Relaxed crystal structures

CaPdCu4 (F-43m), relaxed in r2SCAN:
{"group": "F-43m", "cell": {"a": 7.013}, "sites": [["Ca", "4a", 0, 0, 0], ["Pd", "4c", 0.25, 0.25, 0.25], ["Cu", "16e", 0.6241, 0.6241, 0.6241]]}

LaPtCu4 (F-43m), relaxed in r2SCAN:
{"group": "F-43m", "cell": {"a": 7.156}, "sites": [["La", "4a", 0, 0, 0], ["Pt", "4c", 0.25, 0.25, 0.25], ["Cu", "16e", 0.6233, 0.6233, 0.6233]]}

YScCu4 (F-43m), relaxed in r2SCAN:
{"group": "F-43m", "cell": {"a": 7.241}, "sites": [["Y", "4a", 0, 0, 0], ["Sc", "4c", 0.25, 0.25, 0.25], ["Cu", "16e", 0.624, 0.624, 0.624]]}

ScCu4Au (F-43m), relaxed in r2SCAN:
{"group": "F-43m", "cell": {"a": 6.906}, "sites": [["Au", "4a", 0, 0, 0], ["Sc", "4c", 0.25, 0.25, 0.25], ["Cu", "16e", 0.6252, 0.6252, 0.6252]]}

YbPtCu4 (F-43m), relaxed in r2SCAN:
{"group": "F-43m", "cell": {"a": 6.969}, "sites": [["Yb", "4a", 0, 0, 0], ["Pt", "4c", 0.25, 0.25, 0.25], ["Cu", "16e", 0.6242, 0.6242, 0.6242]]}
